Relaxed structures from a DFT study of a vacancy of O at the 180° domain wall on (100) in polar orthorhombic (Pca21) HfO2

They can include metastable forms and reference structures, such as a clean host or a free molecule. Learned potentials proposed many of the starting structures, and made any amorphous part.

The defect with the wall at one place (Hf64O127, charge +1, net moment 1 μB), relaxed in r2SCAN+rVV10:
191
Lattice="5.0433 5.0175 0 -5.0433 5.0175 0 -0.0796 -0.0986 41.7542" pbc="T T T"
Hf 0.091 4.915 0.178
Hf 0.09 9.931 0.179
O -2.809 5.762 0.603
O 2.233 5.762 0.602
O -1.247 3.395 1.248
O -1.247 8.413 1.248
O 1.271 3.578 1.357
O 1.271 8.596 1.357
O -0.488 0.778 1.937
O -0.487 5.795 1.937
Hf -2.416 4.874 2.443
Hf 2.626 4.874 2.442
Hf 0.059 2.551 2.784
Hf 0.059 7.569 2.784
O -3.095 6.611 3.236
O 1.949 6.612 3.236
O -1.18 3.929 3.847
O 3.863 3.929 3.847
O -3.708 3.912 3.974
O 1.335 3.912 3.974
O -0.604 1.571 4.524
O -0.604 6.589 4.524
Hf -2.45 2.548 5.043
Hf -2.45 7.566 5.043
Hf 0.075 4.875 5.391
Hf 0.075 9.893 5.391
O -3.126 5.851 5.88
O 1.917 5.851 5.879
O -1.19 3.503 6.443
O -1.19 8.52 6.443
O 1.331 3.506 6.591
O 1.331 8.524 6.591
O -0.606 0.835 7.145
O -0.606 5.852 7.146
Hf -2.451 4.877 7.655
Hf 2.592 4.878 7.655
Hf 0.071 2.548 8.001
Hf 0.071 7.565 8
O -3.126 6.593 8.5
O 1.917 6.594 8.499
O -1.193 3.918 9.055
O 3.85 3.918 9.055
O -3.716 3.924 9.198
O 1.327 3.923 9.198
O -0.596 1.582 9.78
O -0.597 6.599 9.781
Hf -2.454 2.551 10.265
Hf -2.454 7.568 10.265
Hf 0.074 4.875 10.608
Hf 0.074 9.892 10.609
O -3.102 5.828 11.095
O 1.942 5.827 11.094
O -1.206 3.529 11.675
O -1.205 8.547 11.675
O 1.315 3.483 11.784
O 1.314 8.5 11.784
O -0.509 5.807 12.45
O -0.511 0.791 12.45
Hf -2.465 4.89 12.867
Hf 2.577 4.891 12.867
Hf 0.091 2.569 13.198
Hf 0.088 7.587 13.198
O -2.83 6.733 13.598
O 2.206 6.732 13.599
O -1.306 3.794 14.344
O 3.737 3.798 14.344
O -3.827 4.131 14.341
O 1.216 4.131 14.342
O 0.227 1.718 15.087
O 0.221 6.736 15.088
Hf 2.339 2.572 15.468
Hf 2.337 7.59 15.468
Hf -0.146 4.892 15.799
Hf 4.898 4.893 15.799
O -2.102 5.813 16.24
O 2.943 5.815 16.239
O 1.118 3.489 16.899
O 1.118 8.506 16.9
O -1.406 3.532 17.013
O -1.406 8.55 17.014
O 0.49 0.813 17.593
O 0.49 5.831 17.592
Hf -2.684 4.882 18.058
Hf 2.359 4.882 18.058
Hf -0.155 2.557 18.401
Hf -0.155 7.574 18.402
O -2.011 6.601 18.911
O 3.033 6.601 18.911
O -3.936 3.927 19.487
O 1.108 3.927 19.485
O -1.416 3.925 19.634
O 3.628 3.924 19.634
O 0.52 1.583 20.188
O 0.52 6.6 20.187
Hf 2.363 2.552 20.668
Hf 2.364 7.57 20.668
Hf -0.153 4.882 21.012
Hf 4.89 4.884 21.012
O -1.995 5.864 21.548
O 3.049 5.866 21.548
O 1.107 3.516 22.091
O 1.107 8.534 22.095
O -1.416 3.51 22.251
O -1.417 8.531 22.252
O 0.527 0.842 22.805
O 0.528 5.864 22.802
Hf -2.677 4.888 23.282
Hf 2.365 4.887 23.28
Hf -0.155 2.553 23.625
Hf -0.153 7.579 23.621
O -1.988 6.59 24.172
O 3.052 6.586 24.177
O -3.937 3.924 24.714
O 1.106 3.918 24.697
O -1.418 3.926 24.862
O 3.631 3.931 24.876
O 0.523 1.574 25.435
O 0.532 6.602 25.418
Hf 2.368 2.55 25.896
Hf 2.363 7.567 25.89
Hf -0.156 4.896 26.221
Hf 4.887 4.876 26.253
O -1.993 5.871 26.794
O 3.062 5.873 26.815
O 1.1 3.53 27.294
O 1.106 8.534 27.341
O -1.427 3.523 27.456
O -1.422 8.525 27.491
O 0.526 5.839 28.042
O 0.537 0.848 28.096
Hf -2.672 4.905 28.536
Hf 2.36 4.864 28.527
Hf -0.203 2.583 28.774
Hf -0.138 7.568 28.863
O -1.985 6.59 29.419
O 3.104 6.562 29.409
O 1.111 3.744 29.934
O -3.927 3.944 29.972
O -1.398 3.912 30.071
O 3.646 3.923 30.092
O 0.586 6.554 30.609
Hf -2.635 2.531 31.152
Hf 2.463 2.569 31.18
Hf -0.126 4.861 31.483
Hf -0.126 9.826 31.526
O -1.951 5.844 31.984
O 3.117 5.85 32
O 1.149 3.492 32.519
O 1.14 8.496 32.56
O -1.377 3.505 32.688
O -1.357 8.525 32.686
O 0.602 0.883 33.129
O 0.564 5.839 33.23
Hf -2.629 4.869 33.768
Hf 2.396 4.884 33.78
Hf -0.119 2.546 34.111
Hf -0.107 7.538 34.138
O -1.954 6.585 34.593
O 3.089 6.585 34.598
O -3.904 3.924 35.145
O 1.138 3.912 35.145
O -1.376 3.914 35.296
O 3.663 3.912 35.294
O 0.564 1.549 35.821
O 0.571 6.576 35.854
Hf 2.397 2.546 36.382
Hf -2.639 2.553 36.391
Hf -0.124 4.873 36.738
Hf -0.125 9.892 36.733
O -1.969 5.846 37.209
O 3.076 5.849 37.211
O 1.133 3.501 37.76
O 1.134 8.522 37.763
O -1.392 3.496 37.894
O -1.393 8.512 37.891
O 0.522 0.816 38.489
O 0.519 5.828 38.497
Hf -2.632 4.867 38.996
Hf 2.412 4.865 38.995
Hf -0.163 2.543 39.337
Hf -0.164 7.562 39.335
O -2.098 6.649 39.796
O 2.947 6.648 39.797
O -3.843 3.835 40.382
O 1.2 3.834 40.382
O -1.322 4.029 40.487
O 3.721 4.029 40.487
O 0.22 1.648 41.134
O 0.218 6.668 41.135
Hf -2.666 2.499 41.601
Hf 2.378 2.499 41.601

The defect with the wall at one place (Hf64O127, charge +1, net moment 1 μB), relaxed in r2SCAN+rVV10:
191
Lattice="5.0433 5.0175 0 -5.0433 5.0175 0 -0.0796 -0.0986 41.7542" pbc="T T T"
Hf -4.935 4.932 0.156
Hf 0.108 4.932 0.156
O -2.776 5.783 0.615
O 2.267 5.782 0.615
O -1.23 3.405 1.26
O -1.23 8.423 1.261
O 1.29 3.597 1.367
O 1.29 8.615 1.367
O -0.457 0.786 1.952
O -0.457 5.804 1.952
Hf -2.389 4.888 2.421
Hf 2.655 4.888 2.421
Hf 0.082 2.567 2.761
Hf 0.082 7.584 2.761
O -3.068 6.622 3.254
O 1.975 6.622 3.253
O -1.154 3.94 3.855
O 3.889 3.94 3.857
O -3.681 3.927 3.988
O 1.362 3.928 3.987
O -0.576 1.586 4.54
O -0.576 6.604 4.54
Hf -2.42 2.558 5.021
Hf -2.421 7.576 5.021
Hf 0.102 4.887 5.37
Hf 0.102 9.905 5.37
O -3.102 5.871 5.902
O 1.943 5.87 5.901
O -1.16 3.519 6.449
O -1.161 8.538 6.453
O 1.362 3.517 6.607
O 1.363 8.537 6.608
O -0.581 0.847 7.16
O -0.58 5.869 7.158
Hf -2.417 4.892 7.635
Hf 2.624 4.893 7.637
Hf 0.1 2.56 7.981
Hf 0.098 7.585 7.977
O -3.105 6.592 8.531
O 1.935 6.596 8.527
O -1.16 3.924 9.054
O 3.882 3.93 9.071
O -3.685 3.937 9.231
O 1.364 3.932 9.217
O -0.577 1.579 9.791
O -0.586 6.607 9.774
Hf -2.418 7.571 10.245
Hf -2.422 2.555 10.251
Hf -4.942 4.881 10.608
Hf 0.102 4.9 10.576
O 1.938 5.876 11.15
O -3.117 5.878 11.17
O -1.154 3.535 11.649
O -1.16 8.539 11.696
O 1.372 3.528 11.812
O 1.367 8.531 11.847
O -0.582 5.844 12.398
O -0.593 0.853 12.452
Hf -2.414 4.869 12.881
Hf 2.617 4.91 12.892
Hf 0.148 2.587 13.129
Hf 0.083 7.573 13.217
O -3.16 6.565 13.765
O 1.929 6.595 13.774
O -1.167 3.748 14.289
O 3.872 3.948 14.327
O -3.702 3.926 14.448
O 1.343 3.916 14.426
O -0.642 6.558 14.964
Hf -2.52 2.573 15.535
Hf -2.464 7.553 15.507
Hf 0.071 4.864 15.837
Hf 0.07 9.831 15.88
O 1.895 5.848 16.339
O -3.173 5.854 16.355
O -1.205 3.495 16.873
O -1.196 8.501 16.915
O 1.321 3.51 17.044
O 1.301 8.53 17.042
O -0.657 0.886 17.485
O -0.621 5.842 17.583
Hf -2.452 4.888 18.135
Hf 2.573 4.873 18.123
Hf 0.062 2.549 18.465
Hf 0.05 7.542 18.492
O 1.897 6.588 18.948
O -3.146 6.589 18.953
O -1.194 3.917 19.5
O 3.848 3.928 19.499
O -3.719 3.913 19.651
O 1.32 3.916 19.653
O -0.621 1.552 20.174
O -0.628 6.58 20.206
Hf -2.456 2.548 20.738
Hf -2.463 7.573 20.747
Hf -4.971 4.878 21.085
Hf 0.072 4.877 21.091
O 1.915 5.848 21.56
O -3.13 5.851 21.562
O -1.188 3.502 22.112
O -1.19 8.522 22.115
O 1.329 3.506 22.263
O 1.331 8.522 22.26
O -0.595 0.834 22.83
O -0.593 5.846 22.838
Hf -2.448 4.872 23.353
Hf 2.597 4.874 23.355
Hf 0.084 2.546 23.699
Hf 0.085 7.564 23.697
O -3.089 6.618 24.155
O 1.956 6.62 24.154
O -1.192 3.899 24.733
O 3.852 3.901 24.733
O -3.716 3.941 24.848
O 1.328 3.941 24.849
O -0.494 1.615 25.507
O -0.493 6.635 25.508
Hf -2.45 2.539 25.956
Hf -2.449 7.557 25.956
Hf -4.93 4.859 26.288
Hf 0.113 4.86 26.288
O -2.815 5.712 26.659
O 2.227 5.712 26.659
O 1.236 3.301 27.407
O -1.285 3.635 27.402
O 1.236 8.318 27.407
O -1.285 8.653 27.403
O 0.244 0.699 28.149
O 0.243 5.717 28.149
Hf -2.675 4.864 28.557
Hf 2.368 4.864 28.557
Hf -0.121 2.542 28.889
Hf -0.122 7.559 28.89
O -2.077 6.643 29.296
O 2.967 6.643 29.295
O -3.899 3.951 29.965
O 1.144 3.951 29.965
O -1.379 3.904 30.073
O 3.664 3.904 30.073
O 0.518 1.605 30.652
O 0.519 6.623 30.652
Hf -2.656 2.558 31.147
Hf 2.388 2.559 31.148
Hf -0.127 4.882 31.491
Hf 4.917 4.882 31.491
O -1.984 5.851 31.965
O 3.06 5.851 31.965
O 1.138 3.509 32.551
O 1.138 8.526 32.552
O -1.385 3.515 32.693
O -1.385 8.533 32.693
O 0.549 0.839 33.246
O 0.549 5.857 33.246
Hf -2.647 4.885 33.756
Hf 2.396 4.885 33.756
Hf -0.124 2.555 34.102
Hf -0.124 7.573 34.102
O -1.968 6.598 34.6
O 3.075 6.598 34.6
O -3.903 3.927 35.158
O 1.14 3.927 35.158
O -1.381 3.929 35.306
O 3.662 3.929 35.306
O 0.555 1.581 35.867
O 0.555 6.598 35.867
Hf -2.644 2.557 36.365
Hf 2.399 2.557 36.365
Hf -0.119 4.884 36.714
Hf 4.924 4.884 36.714
O -1.964 5.861 37.222
O 3.079 5.861 37.222
O 1.142 3.52 37.775
O 1.142 8.537 37.775
O -1.385 3.503 37.902
O -1.385 8.521 37.902
O 0.53 0.822 38.51
O 0.53 5.839 38.51
Hf -2.622 4.881 38.973
Hf 2.421 4.881 38.973
Hf -0.147 2.558 39.314
Hf -0.147 7.576 39.314
O -2.076 6.656 39.81
O 2.968 6.656 39.81
O -3.83 3.853 40.393
O 1.213 3.853 40.393
O -1.312 4.038 40.5
O 3.732 4.038 40.5
O 0.248 1.668 41.146
O 0.248 6.686 41.145
Hf -2.647 2.518 41.578
Hf 2.397 2.518 41.578

The defect with the wall at one place (Hf64O127, charge +1, net moment 1 μB), relaxed in r2SCAN+rVV10:
191
Lattice="5.0433 5.0175 0 -5.0433 5.0175 0 -0.0796 -0.0986 41.7542" pbc="T T T"
Hf 0.078 4.92 0.164
Hf 0.078 9.938 0.165
O -2.812 5.769 0.612
O 2.231 5.768 0.611
O -1.261 3.395 1.258
O -1.261 8.413 1.258
O 1.259 3.584 1.365
O 1.258 8.602 1.365
O -0.493 0.776 1.949
O -0.493 5.794 1.949
Hf -2.424 4.877 2.429
Hf 2.619 4.877 2.429
Hf 0.048 2.555 2.77
Hf 0.048 7.572 2.77
O -3.103 6.612 3.248
O 1.94 6.612 3.248
O -1.191 3.929 3.855
O 3.853 3.929 3.855
O -3.718 3.916 3.983
O 1.325 3.916 3.983
O -0.612 1.575 4.537
O -0.612 6.593 4.537
Hf -2.459 2.548 5.029
Hf -2.458 7.565 5.029
Hf 0.065 4.875 5.378
Hf 0.065 9.893 5.378
O -3.136 5.855 5.893
O 1.907 5.855 5.893
O -1.201 3.507 6.451
O -1.201 8.524 6.451
O 1.321 3.505 6.599
O 1.321 8.523 6.6
O -0.615 0.834 7.16
O -0.615 5.852 7.16
Hf -2.46 4.88 7.642
Hf 2.583 4.88 7.642
Hf 0.06 2.552 7.987
Hf 0.061 7.568 7.988
O -3.137 6.593 8.513
O 1.907 6.593 8.513
O -1.204 3.917 9.065
O 3.839 3.917 9.066
O -3.726 3.927 9.206
O 1.316 3.928 9.204
O -0.606 1.585 9.795
O -0.606 6.602 9.797
Hf -2.464 2.55 10.253
Hf -2.465 7.567 10.252
Hf 0.062 4.872 10.597
Hf 0.063 9.892 10.595
O -3.112 5.828 11.107
O 1.929 5.83 11.107
O -1.216 3.531 11.687
O -1.216 8.548 11.687
O 1.303 3.478 11.788
O 1.304 8.5 11.793
O -0.52 0.789 12.463
O -0.522 5.809 12.469
Hf -2.476 4.893 12.857
Hf 2.567 4.891 12.852
Hf 0.076 2.568 13.19
Hf 0.073 7.593 13.185
O -2.844 6.735 13.608
O 2.199 6.73 13.611
O 1.205 4.136 14.337
O -1.317 3.793 14.351
O 3.731 3.807 14.362
O -3.836 4.135 14.356
O 0.216 1.715 15.111
O 0.217 6.753 15.104
Hf 2.33 2.576 15.457
Hf 2.317 7.588 15.456
Hf -0.155 4.906 15.772
Hf 4.89 4.888 15.805
O -2.115 5.825 16.254
O 2.937 5.823 16.274
O 1.105 3.506 16.874
O 1.112 8.512 16.924
O -1.423 3.545 16.992
O -1.416 8.548 17.028
O 0.474 5.807 17.61
O 0.488 0.822 17.662
Hf -2.686 4.905 18.075
Hf 2.345 4.861 18.066
Hf -0.211 2.589 18.314
Hf -0.145 7.572 18.404
O -2.014 6.606 18.932
O 3.066 6.58 18.915
O 1.104 3.752 19.485
O -3.93 3.953 19.523
O -1.404 3.913 19.608
O 3.64 3.924 19.63
O 0.567 6.566 20.155
Hf 2.459 2.572 20.717
Hf 2.401 7.553 20.686
Hf -0.129 4.861 21.021
Hf -0.129 9.826 21.065
O -1.958 5.844 21.513
O 3.109 5.851 21.528
O 1.148 3.489 22.06
O 1.139 8.494 22.102
O -1.379 3.508 22.227
O -1.36 8.528 22.226
O 0.601 0.884 22.665
O 0.562 5.837 22.766
Hf -2.63 4.87 23.305
Hf 2.394 4.886 23.318
Hf -0.117 2.548 23.647
Hf -0.105 7.539 23.674
O -1.949 6.583 24.13
O 3.094 6.583 24.135
O -3.902 3.927 24.682
O 1.139 3.915 24.683
O -1.376 3.909 24.84
O 3.663 3.907 24.838
O 0.575 1.547 25.347
O 0.582 6.574 25.381
Hf 2.402 2.544 25.923
Hf -2.633 2.552 25.932
Hf -0.122 4.875 26.272
Hf -0.122 9.894 26.266
O -1.955 5.853 26.749
O 3.09 5.857 26.751
O 1.136 3.498 27.294
O 1.137 8.519 27.297
O -1.383 3.51 27.46
O -1.384 8.527 27.457
O 0.568 0.845 27.985
O 0.566 5.857 27.994
Hf -2.646 4.875 28.541
Hf 2.398 4.873 28.54
Hf -0.126 2.54 28.883
Hf -0.127 7.558 28.881
O -1.962 6.584 29.368
O 3.082 6.582 29.369
O -3.912 3.917 29.912
O 1.132 3.916 29.912
O -1.389 3.911 30.077
O 3.655 3.911 30.076
O 0.561 1.56 30.61
O 0.56 6.579 30.612
Hf -2.651 2.546 31.153
Hf 2.393 2.546 31.153
Hf -0.132 4.879 31.494
Hf 4.911 4.878 31.495
O -1.967 5.854 31.986
O 3.076 5.854 31.986
O 1.127 3.505 32.53
O 1.127 8.522 32.531
O -1.394 3.508 32.693
O -1.394 8.525 32.693
O 0.553 0.841 33.233
O 0.552 5.858 33.233
Hf -2.655 4.875 33.764
Hf 2.388 4.875 33.765
Hf -0.138 2.543 34.107
Hf -0.138 7.561 34.108
O -1.975 6.587 34.604
O 3.068 6.586 34.604
O -3.921 3.916 35.148
O 1.123 3.915 35.148
O -1.398 3.918 35.306
O 3.645 3.918 35.306
O 0.542 1.566 35.859
O 0.543 6.584 35.859
Hf -2.662 2.548 36.374
Hf 2.381 2.548 36.374
Hf -0.14 4.877 36.721
Hf 4.903 4.877 36.721
O -1.983 5.851 37.221
O 3.059 5.851 37.221
O 1.119 3.51 37.769
O 1.119 8.528 37.769
O -1.408 3.495 37.901
O -1.408 8.513 37.901
O 0.507 0.814 38.506
O 0.506 5.831 38.506
Hf -2.646 4.87 38.982
Hf 2.397 4.87 38.982
Hf -0.174 2.548 39.322
Hf -0.174 7.565 39.322
O -2.104 6.647 39.807
O 2.939 6.647 39.807
O -3.858 3.841 40.389
O 1.185 3.841 40.389
O -1.338 4.029 40.498
O 3.705 4.029 40.498
O 0.216 1.657 41.143
O 0.216 6.674 41.143
Hf -2.677 2.505 41.587
Hf 2.366 2.505 41.587

The defect with the wall at one place (Hf64O127, charge +1, net moment 1 μB), relaxed in r2SCAN+rVV10:
191
Lattice="5.0433 5.0175 0 -5.0433 5.0175 0 -0.0796 -0.0986 41.7542" pbc="T T T"
Hf 0.08 4.922 0.165
Hf 0.08 9.939 0.165
O -2.81 5.771 0.612
O 2.234 5.771 0.612
O -1.259 3.398 1.258
O -1.259 8.416 1.258
O 1.261 3.587 1.365
O 1.261 8.605 1.365
O -0.49 0.78 1.949
O -0.491 5.797 1.949
Hf -2.422 4.88 2.43
Hf 2.622 4.88 2.43
Hf 0.051 2.558 2.77
Hf 0.05 7.575 2.77
O -3.101 6.615 3.25
O 1.942 6.615 3.249
O -1.187 3.933 3.855
O 3.856 3.933 3.855
O -3.715 3.919 3.985
O 1.328 3.919 3.985
O -0.61 1.579 4.536
O -0.61 6.596 4.536
Hf -2.455 2.552 5.03
Hf -2.455 7.57 5.031
Hf 0.068 4.88 5.378
Hf 0.068 9.898 5.379
O -3.136 5.862 5.896
O 1.907 5.862 5.896
O -1.197 3.512 6.45
O -1.197 8.529 6.451
O 1.326 3.512 6.604
O 1.326 8.53 6.605
O -0.616 0.842 7.155
O -0.616 5.86 7.155
Hf -2.456 4.887 7.644
Hf 2.587 4.887 7.644
Hf 0.061 2.557 7.988
Hf 0.062 7.573 7.988
O -3.142 6.593 8.52
O 1.903 6.594 8.52
O -1.2 3.924 9.064
O 3.843 3.924 9.065
O -3.722 3.93 9.218
O 1.321 3.93 9.217
O -0.617 1.581 9.778
O -0.617 6.599 9.779
Hf -2.461 2.553 10.256
Hf -2.462 7.571 10.254
Hf 0.061 4.883 10.601
Hf 0.063 9.902 10.6
O -3.137 5.86 11.136
O 1.905 5.86 11.135
O -1.203 3.521 11.681
O -1.204 8.539 11.682
O 1.316 3.504 11.821
O 1.318 8.527 11.826
O -0.605 0.835 12.417
O -0.607 5.854 12.419
Hf -2.463 4.887 12.868
Hf 2.581 4.885 12.865
Hf 0.063 2.563 13.211
Hf 0.061 7.588 13.209
O -3.113 6.624 13.73
O 1.926 6.622 13.726
O -1.216 3.899 14.3
O 3.833 3.914 14.309
O -3.741 3.957 14.417
O 1.308 3.959 14.396
O -0.524 1.626 15.106
O -0.517 6.659 15.089
Hf -2.486 2.533 15.468
Hf -2.47 7.566 15.466
Hf -4.953 4.868 15.823
Hf 0.08 4.875 15.786
O -2.846 5.726 16.232
O 2.182 5.719 16.239
O 1.201 3.306 16.931
O -1.325 3.643 16.949
O 1.207 8.318 16.98
O -1.315 8.678 16.983
O 0.199 5.68 17.727
O 0.268 0.712 17.786
Hf 2.302 4.836 18.09
Hf -2.717 4.882 18.1
Hf -0.197 2.577 18.328
Hf -0.141 7.549 18.41
O 2.957 6.613 18.84
O -2.115 6.64 18.882
O 1.1 3.775 19.516
O -1.403 3.881 19.613
O 3.644 3.897 19.625
O -3.923 3.959 19.55
O 0.527 6.585 20.179
Hf 2.45 2.568 20.718
Hf 2.388 7.546 20.682
Hf -0.139 4.852 21.024
Hf -0.137 9.814 21.064
O -1.982 5.829 21.493
O 3.088 5.832 21.503
O 1.142 3.476 22.067
O 1.135 8.483 22.111
O -1.385 3.502 22.228
O -1.366 8.521 22.226
O 0.584 0.872 22.666
O 0.549 5.824 22.77
Hf -2.64 4.862 23.303
Hf 2.386 4.878 23.316
Hf -0.122 2.542 23.647
Hf -0.109 7.533 23.675
O -1.958 6.577 24.123
O 3.084 6.577 24.127
O -3.907 3.922 24.685
O 1.136 3.911 24.685
O -1.381 3.902 24.84
O 3.659 3.901 24.837
O 0.568 1.543 25.348
O 0.576 6.571 25.382
Hf -2.638 2.546 25.931
Hf 2.397 2.539 25.922
Hf -0.126 4.869 26.272
Hf -0.127 9.888 26.266
O -1.96 5.848 26.747
O 3.085 5.851 26.748
O 1.132 3.492 27.294
O 1.134 8.513 27.297
O -1.387 3.506 27.46
O -1.388 8.522 27.456
O 0.563 0.839 27.985
O 0.561 5.851 27.994
Hf -2.649 4.871 28.541
Hf 2.395 4.869 28.539
Hf -0.129 2.535 28.883
Hf -0.13 7.554 28.881
O -1.965 6.58 29.367
O 3.079 6.578 29.368
O -3.914 3.913 29.912
O 1.13 3.912 29.913
O -1.392 3.907 30.077
O 3.652 3.907 30.076
O 0.558 1.556 30.61
O 0.557 6.576 30.612
Hf -2.654 2.543 31.153
Hf 2.39 2.543 31.153
Hf -0.134 4.875 31.494
Hf 4.909 4.875 31.495
O -1.969 5.851 31.986
O 3.074 5.851 31.986
O 1.125 3.503 32.53
O 1.126 8.52 32.531
O -1.396 3.505 32.693
O -1.396 8.523 32.693
O 0.551 0.839 33.233
O 0.55 5.856 33.233
Hf -2.657 4.874 33.764
Hf 2.386 4.874 33.765
Hf -0.14 2.541 34.108
Hf -0.139 7.559 34.108
O -1.977 6.585 34.604
O 3.067 6.585 34.604
O -3.922 3.914 35.149
O 1.122 3.914 35.148
O -1.399 3.917 35.306
O 3.644 3.917 35.306
O 0.542 1.565 35.859
O 0.542 6.583 35.859
Hf -2.663 2.548 36.374
Hf 2.38 2.548 36.374
Hf -0.14 4.876 36.722
Hf 4.903 4.876 36.722
O -1.983 5.851 37.221
O 3.06 5.851 37.221
O 1.119 3.51 37.77
O 1.119 8.528 37.77
O -1.408 3.495 37.901
O -1.408 8.513 37.901
O 0.507 0.814 38.506
O 0.507 5.831 38.507
Hf -2.646 4.871 38.983
Hf 2.397 4.871 38.982
Hf -0.173 2.548 39.322
Hf -0.173 7.566 39.323
O -2.103 6.648 39.807
O 2.94 6.648 39.807
O -3.857 3.842 40.39
O 1.186 3.842 40.39
O -1.337 4.03 40.498
O 3.706 4.03 40.498
O 0.216 1.658 41.144
O 0.217 6.676 41.144
Hf -2.675 2.507 41.588
Hf 2.368 2.507 41.587

The defect with the wall at one place (Hf64O127, charge +1, net moment 1 μB), relaxed in r2SCAN+rVV10:
191
Lattice="5.0433 5.0175 0 -5.0433 5.0175 0 -0.0796 -0.0986 41.7542" pbc="T T T"
Hf 0.088 4.921 0.165
Hf 0.088 9.938 0.165
O -2.803 5.77 0.611
O 2.24 5.77 0.611
O -1.251 3.397 1.257
O -1.251 8.414 1.257
O 1.269 3.586 1.364
O 1.269 8.603 1.364
O -0.483 0.778 1.947
O -0.483 5.796 1.947
Hf -2.414 4.879 2.429
Hf 2.629 4.879 2.429
Hf 0.058 2.556 2.77
Hf 0.058 7.574 2.77
O -3.094 6.613 3.248
O 1.949 6.613 3.248
O -1.18 3.931 3.853
O 3.863 3.931 3.853
O -3.708 3.917 3.985
O 1.336 3.917 3.985
O -0.604 1.576 4.534
O -0.604 6.594 4.534
Hf -2.448 2.55 5.03
Hf -2.448 7.568 5.03
Hf 0.074 4.878 5.378
Hf 0.074 9.896 5.378
O -3.131 5.861 5.895
O 1.913 5.861 5.895
O -1.191 3.51 6.449
O -1.191 8.527 6.449
O 1.332 3.511 6.606
O 1.332 8.529 6.606
O -0.612 0.841 7.152
O -0.612 5.858 7.152
Hf -2.45 4.885 7.644
Hf 2.593 4.885 7.644
Hf 0.067 2.553 7.988
Hf 0.067 7.57 7.988
O -3.14 6.588 8.522
O 1.904 6.588 8.521
O -1.195 3.92 9.062
O 3.848 3.92 9.062
O -3.716 3.924 9.223
O 1.327 3.924 9.223
O -0.619 1.575 9.771
O -0.62 6.592 9.771
Hf -2.456 2.55 10.258
Hf -2.456 7.567 10.257
Hf 0.063 4.881 10.6
Hf 0.063 9.9 10.6
O -3.145 5.866 11.143
O 1.898 5.865 11.142
O -1.199 3.518 11.679
O -1.199 8.536 11.678
O 1.322 3.508 11.84
O 1.322 8.527 11.839
O -0.621 0.844 12.396
O -0.621 5.862 12.396
Hf -2.461 4.888 12.87
Hf 2.582 4.887 12.869
Hf 0.061 2.556 13.215
Hf 0.061 7.576 13.213
O -3.145 6.591 13.765
O 1.901 6.595 13.757
O -1.203 3.918 14.296
O 3.841 3.919 14.294
O -3.724 3.936 14.448
O 1.314 3.935 14.447
O -0.615 1.583 15.038
O -0.612 6.602 15.034
Hf -2.463 2.55 15.48
Hf -2.46 7.576 15.483
Hf 0.058 4.88 15.825
Hf 0.066 9.895 15.829
O 1.896 5.848 16.363
O -3.13 5.865 16.387
O -1.207 3.539 16.912
O -1.203 8.554 16.909
O 1.315 3.493 17.032
O 1.327 8.521 17.023
O -0.54 0.792 17.722
O -0.605 5.83 17.731
Hf -2.495 4.889 18.109
Hf 2.581 4.887 18.099
Hf 0.07 2.586 18.391
Hf 0.133 7.567 18.413
O 2.165 6.724 18.826
O -3.103 6.655 18.987
O 3.746 3.734 19.543
O -1.293 3.73 19.583
O -3.825 4.12 19.596
O 1.217 4.083 19.588
O 0.224 6.739 20.328
Hf 2.447 2.594 20.735
Hf 2.354 7.555 20.71
Hf -0.122 4.883 21.036
Hf -0.129 9.817 21.06
O -2.052 5.8 21.442
O 3.025 5.787 21.425
O 1.164 3.451 22.092
O 1.155 8.481 22.141
O -1.366 3.523 22.227
O -1.342 8.551 22.237
O 0.559 0.869 22.651
O 0.555 5.809 22.792
Hf -2.634 4.866 23.295
Hf 2.398 4.872 23.319
Hf -0.112 2.552 23.645
Hf -0.099 7.54 23.675
O -1.958 6.589 24.103
O 3.086 6.585 24.102
O -3.897 3.933 24.688
O 1.15 3.918 24.692
O -1.37 3.906 24.836
O 3.671 3.9 24.842
O 0.575 1.546 25.343
O 0.581 6.579 25.386
Hf 2.407 2.54 25.92
Hf -2.629 2.551 25.926
Hf -0.114 4.872 26.271
Hf -0.114 9.89 26.266
O -1.95 5.848 26.74
O 3.094 5.854 26.74
O 1.145 3.493 27.294
O 1.148 8.514 27.297
O -1.374 3.508 27.457
O -1.376 8.525 27.456
O 0.575 0.841 27.983
O 0.571 5.851 27.994
Hf -2.637 4.872 28.538
Hf 2.407 4.871 28.537
Hf -0.117 2.538 28.881
Hf -0.118 7.556 28.88
O -1.954 6.581 29.364
O 3.09 6.58 29.364
O -3.902 3.916 29.91
O 1.142 3.914 29.91
O -1.38 3.908 30.074
O 3.664 3.908 30.074
O 0.569 1.558 30.608
O 0.568 6.578 30.61
Hf -2.642 2.544 31.151
Hf 2.402 2.545 31.151
Hf -0.123 4.877 31.493
Hf -0.123 9.894 31.493
O -1.958 5.852 31.984
O 3.085 5.852 31.984
O 1.137 3.503 32.528
O 1.137 8.521 32.529
O -1.385 3.506 32.691
O -1.385 8.524 32.691
O 0.562 0.84 33.231
O 0.561 5.857 33.231
Hf -2.646 4.874 33.763
Hf 2.397 4.874 33.764
Hf -0.129 2.542 34.106
Hf -0.129 7.559 34.107
O -1.966 6.585 34.602
O 3.077 6.585 34.602
O -3.911 3.915 35.147
O 1.132 3.914 35.147
O -1.389 3.917 35.304
O 3.655 3.917 35.304
O 0.552 1.565 35.858
O 0.552 6.583 35.858
Hf -2.653 2.548 36.373
Hf 2.39 2.548 36.373
Hf -0.131 4.876 36.721
Hf 4.913 4.876 36.721
O -1.974 5.85 37.22
O 3.069 5.85 37.22
O 1.129 3.51 37.768
O 1.129 8.527 37.768
O -1.399 3.495 37.9
O -1.399 8.513 37.9
O 0.516 0.814 38.505
O 0.516 5.831 38.505
Hf -2.637 4.87 38.981
Hf 2.407 4.87 38.981
Hf -0.165 2.548 39.322
Hf -0.164 7.565 39.322
O -2.095 6.648 39.806
O 2.948 6.648 39.806
O -3.848 3.841 40.389
O 1.195 3.841 40.389
O -1.328 4.029 40.496
O 3.715 4.029 40.496
O 0.225 1.657 41.142
O 0.225 6.674 41.142
Hf -2.667 2.506 41.586
Hf 2.376 2.506 41.586
